Relaxed structures from a DFT study of atomic C adsorbed on Ru(0001) precovered with 9.8 O per nm²

They can include metastable forms and reference structures, such as a clean host or a free molecule. Learned potentials proposed many of the starting structures, and made any amorphous part.

A slab (CO10Ru64), relaxed in rev-vdW-DF2 with the first 32 atoms held:
75
Lattice="10.8425 0 0 -5.4212 9.3898 0 0 0 20" pbc="T T F"
Ru 0 1.565 6
Ru 2.711 1.565 6
Ru 5.421 1.565 6
Ru 8.132 1.565 6
Ru -1.355 3.912 6
Ru 1.355 3.912 6
Ru 4.066 3.912 6
Ru 6.777 3.912 6
Ru -2.711 6.26 6
Ru 0 6.26 6
Ru 2.711 6.26 6
Ru 5.421 6.26 6
Ru -4.066 8.607 6
Ru -1.355 8.607 6
Ru 1.355 8.607 6
Ru 4.066 8.607 6
Ru 1.355 0.783 8.138
Ru 4.066 0.783 8.138
Ru 6.777 0.783 8.138
Ru 9.487 0.783 8.138
Ru 0 3.13 8.138
Ru 2.711 3.13 8.138
Ru 5.421 3.13 8.138
Ru 8.132 3.13 8.138
Ru -1.355 5.477 8.138
Ru 1.355 5.477 8.138
Ru 4.066 5.477 8.138
Ru 6.777 5.477 8.138
Ru -2.711 7.825 8.138
Ru 0 7.825 8.138
Ru 2.711 7.825 8.138
Ru 5.421 7.825 8.138
Ru 0.012 1.585 10.285
Ru 2.706 1.581 10.263
Ru 5.424 1.57 10.318
Ru 8.117 1.585 10.275
Ru -1.369 3.913 10.267
Ru 1.369 3.902 10.255
Ru 4.048 3.908 10.265
Ru 6.775 3.907 10.262
Ru -2.719 6.264 10.328
Ru -0.012 6.276 10.261
Ru 2.709 6.253 10.294
Ru 5.409 6.276 10.251
Ru -4.084 8.611 10.25
Ru -1.341 8.605 10.262
Ru 1.342 8.603 10.267
Ru 4.071 8.592 10.27
Ru 1.324 0.787 12.427
Ru 4.088 0.784 12.44
Ru 9.549 0.76 12.369
Ru 0.011 3.117 12.424
Ru 5.443 3.113 12.436
Ru -1.373 5.497 12.428
Ru 1.381 5.473 12.422
Ru 4.04 5.525 12.435
Ru 6.787 5.499 12.435
Ru -2.703 7.805 12.429
Ru 2.754 7.795 12.368
Ru 5.371 7.834 12.415
Ru 6.778 0.77 12.451
Ru 2.709 3.125 12.467
Ru 8.124 3.142 12.463
Ru -0.012 7.814 12.461
C 8.244 1.464 13.515
O 4.085 3.93 13.644
O 1.452 8.538 13.639
O -4.122 8.602 13.639
O 2.709 1.546 13.664
O -1.335 3.931 13.657
O 1.354 3.911 13.672
O 6.764 3.931 13.69
O 0.02 6.242 13.659
O 5.383 6.308 13.676
O -1.358 8.615 13.679

A slab (CO10Ru64), relaxed in rev-vdW-DF2 with the first 32 atoms held:
75
Lattice="10.8425 0 0 -5.4212 9.3898 0 0 0 20" pbc="T T F"
Ru 0 1.565 6
Ru 2.711 1.565 6
Ru 5.421 1.565 6
Ru 8.132 1.565 6
Ru -1.355 3.912 6
Ru 1.355 3.912 6
Ru 4.066 3.912 6
Ru 6.777 3.912 6
Ru -2.711 6.26 6
Ru 0 6.26 6
Ru 2.711 6.26 6
Ru 5.421 6.26 6
Ru -4.066 8.607 6
Ru -1.355 8.607 6
Ru 1.355 8.607 6
Ru 4.066 8.607 6
Ru 1.355 0.783 8.138
Ru 4.066 0.783 8.138
Ru 6.777 0.783 8.138
Ru 9.487 0.783 8.138
Ru 0 3.13 8.138
Ru 2.711 3.13 8.138
Ru 5.421 3.13 8.138
Ru 8.132 3.13 8.138
Ru -1.355 5.477 8.138
Ru 1.355 5.477 8.138
Ru 4.066 5.477 8.138
Ru 6.777 5.477 8.138
Ru -2.711 7.825 8.138
Ru 0 7.825 8.138
Ru 2.711 7.825 8.138
Ru 5.421 7.825 8.138
Ru 8.137 1.558 10.237
Ru -1.356 3.912 10.23
Ru 1.356 3.892 10.226
Ru -2.709 6.268 10.229
Ru 5.41 6.271 10.24
Ru -1.372 8.623 10.226
Ru 4.088 8.624 10.213
Ru -0.022 1.574 10.306
Ru 2.722 1.574 10.284
Ru 5.4 1.555 10.251
Ru 4.047 3.907 10.252
Ru 6.768 3.91 10.336
Ru -0.01 6.26 10.302
Ru 2.714 6.264 10.292
Ru -4.072 8.596 10.301
Ru 1.354 8.609 10.297
Ru 1.302 0.752 12.379
Ru 6.76 0.823 12.401
Ru 9.517 0.771 12.427
Ru -0.012 3.147 12.416
Ru 5.423 3.133 12.434
Ru 8.132 3.123 12.399
Ru 4.088 5.441 12.401
Ru -1.405 5.451 12.402
Ru 6.771 5.484 12.399
Ru -2.708 7.811 12.412
Ru 5.427 7.867 12.426
Ru 4.073 0.751 12.491
Ru 2.688 3.159 12.492
Ru 1.348 5.492 12.471
Ru 0.006 7.806 12.493
Ru 2.718 7.827 12.488
O 2.57 1.486 13.643
O 8.143 1.56 13.642
O 5.421 6.275 13.634
C 1.377 7.059 13.591
O 5.465 1.58 13.692
O -1.378 3.905 13.665
O 1.301 3.921 13.699
O 4.102 3.944 13.697
O -2.732 6.249 13.662
O -1.381 8.557 13.698
O 4.114 8.637 13.701

A slab (CO10Ru64), relaxed in rev-vdW-DF2 with the first 32 atoms held:
75
Lattice="10.8425 0 0 -5.4212 9.3898 0 0 0 20" pbc="T T F"
Ru 0 1.565 6
Ru 2.711 1.565 6
Ru 5.421 1.565 6
Ru 8.132 1.565 6
Ru -1.355 3.912 6
Ru 1.355 3.912 6
Ru 4.066 3.912 6
Ru 6.777 3.912 6
Ru -2.711 6.26 6
Ru 0 6.26 6
Ru 2.711 6.26 6
Ru 5.421 6.26 6
Ru -4.066 8.607 6
Ru -1.355 8.607 6
Ru 1.355 8.607 6
Ru 4.066 8.607 6
Ru 1.355 0.783 8.138
Ru 4.066 0.783 8.138
Ru 6.777 0.783 8.138
Ru 9.487 0.783 8.138
Ru 0 3.13 8.138
Ru 2.711 3.13 8.138
Ru 5.421 3.13 8.138
Ru 8.132 3.13 8.138
Ru -1.355 5.477 8.138
Ru 1.355 5.477 8.138
Ru 4.066 5.477 8.138
Ru 6.777 5.477 8.138
Ru -2.711 7.825 8.138
Ru 0 7.825 8.138
Ru 2.711 7.825 8.138
Ru 5.421 7.825 8.138
Ru 2.725 1.58 10.247
Ru 1.374 3.911 10.242
Ru 2.705 6.243 10.236
Ru 5.418 6.246 10.238
Ru 5.412 1.543 10.273
Ru 0.002 1.58 10.294
Ru 8.108 1.58 10.274
Ru -1.375 3.901 10.26
Ru 4.053 3.9 10.3
Ru 6.797 3.923 10.286
Ru -2.743 6.258 10.257
Ru 0.002 6.263 10.302
Ru -4.069 8.6 10.285
Ru -1.365 8.636 10.252
Ru 1.353 8.618 10.261
Ru 4.082 8.625 10.256
Ru 1.388 5.497 12.346
Ru 4.055 5.492 12.341
Ru 2.737 7.753 12.343
Ru 1.263 0.732 12.433
Ru 9.578 0.745 12.439
Ru 5.393 3.126 12.426
Ru 0 3.184 12.414
Ru 2.717 3.162 12.427
Ru -1.356 5.488 12.416
Ru -2.701 7.808 12.403
Ru -0.015 7.782 12.428
Ru 5.396 7.922 12.438
Ru 4.033 0.793 12.489
Ru 6.789 0.767 12.513
Ru 8.165 3.119 12.499
Ru 6.742 5.5 12.485
C 1.46 8.4 13.511
O 2.603 1.58 13.648
O 1.396 4.025 13.648
O 5.278 6.314 13.648
O 8.245 1.508 13.685
O 5.377 1.605 13.704
O -1.289 3.944 13.696
O 6.711 3.91 13.666
O -2.699 6.297 13.672
O -1.394 8.57 13.672
O 10.84 0 13.83

A slab (CO10Ru64), relaxed in rev-vdW-DF2 with the first 32 atoms held:
75
Lattice="10.8425 0 0 -5.4212 9.3898 0 0 0 20" pbc="T T F"
Ru 0 1.565 6
Ru 2.711 1.565 6
Ru 5.421 1.565 6
Ru 8.132 1.565 6
Ru -1.355 3.912 6
Ru 1.355 3.912 6
Ru 4.066 3.912 6
Ru 6.777 3.912 6
Ru -2.711 6.26 6
Ru 0 6.26 6
Ru 2.711 6.26 6
Ru 5.421 6.26 6
Ru -4.066 8.607 6
Ru -1.355 8.607 6
Ru 1.355 8.607 6
Ru 4.066 8.607 6
Ru 1.355 0.783 8.138
Ru 4.066 0.783 8.138
Ru 6.777 0.783 8.138
Ru 9.487 0.783 8.138
Ru 0 3.13 8.138
Ru 2.711 3.13 8.138
Ru 5.421 3.13 8.138
Ru 8.132 3.13 8.138
Ru -1.355 5.477 8.138
Ru 1.355 5.477 8.138
Ru 4.066 5.477 8.138
Ru 6.777 5.477 8.138
Ru -2.711 7.825 8.138
Ru 0 7.825 8.138
Ru 2.711 7.825 8.138
Ru 5.421 7.825 8.138
Ru 6.766 3.914 10.245
Ru 5.426 6.265 10.231
Ru -0.013 1.58 10.264
Ru 2.709 1.559 10.257
Ru 5.408 1.562 10.261
Ru 8.131 1.568 10.334
Ru -1.35 3.913 10.257
Ru 1.341 3.908 10.261
Ru 4.071 3.909 10.331
Ru -2.723 6.248 10.271
Ru 0.002 6.267 10.292
Ru 2.703 6.272 10.252
Ru -4.08 8.624 10.296
Ru -1.354 8.612 10.262
Ru 1.359 8.614 10.255
Ru 4.054 8.609 10.262
Ru 1.354 0.779 12.434
Ru 6.79 0.787 12.445
Ru 9.478 0.792 12.423
Ru 2.736 3.14 12.428
Ru 5.415 3.122 12.403
Ru 8.136 3.14 12.424
Ru -1.355 5.508 12.36
Ru 1.368 5.485 12.392
Ru 4.076 5.458 12.428
Ru 6.751 5.512 12.399
Ru -2.753 7.774 12.365
Ru 0.008 7.782 12.445
Ru 5.457 7.823 12.426
Ru 4.031 0.795 12.496
Ru -0.036 3.151 12.486
Ru 2.696 7.84 12.477
C -1.465 8.431 13.517
O 6.774 3.926 13.636
O -0.034 1.538 13.674
O 2.676 1.593 13.706
O 5.459 1.604 13.687
O -1.402 4.043 13.671
O 1.372 3.957 13.653
O 2.699 6.222 13.658
O 5.457 6.272 13.685
O 1.345 8.624 13.704
O 4.103 8.648 13.664
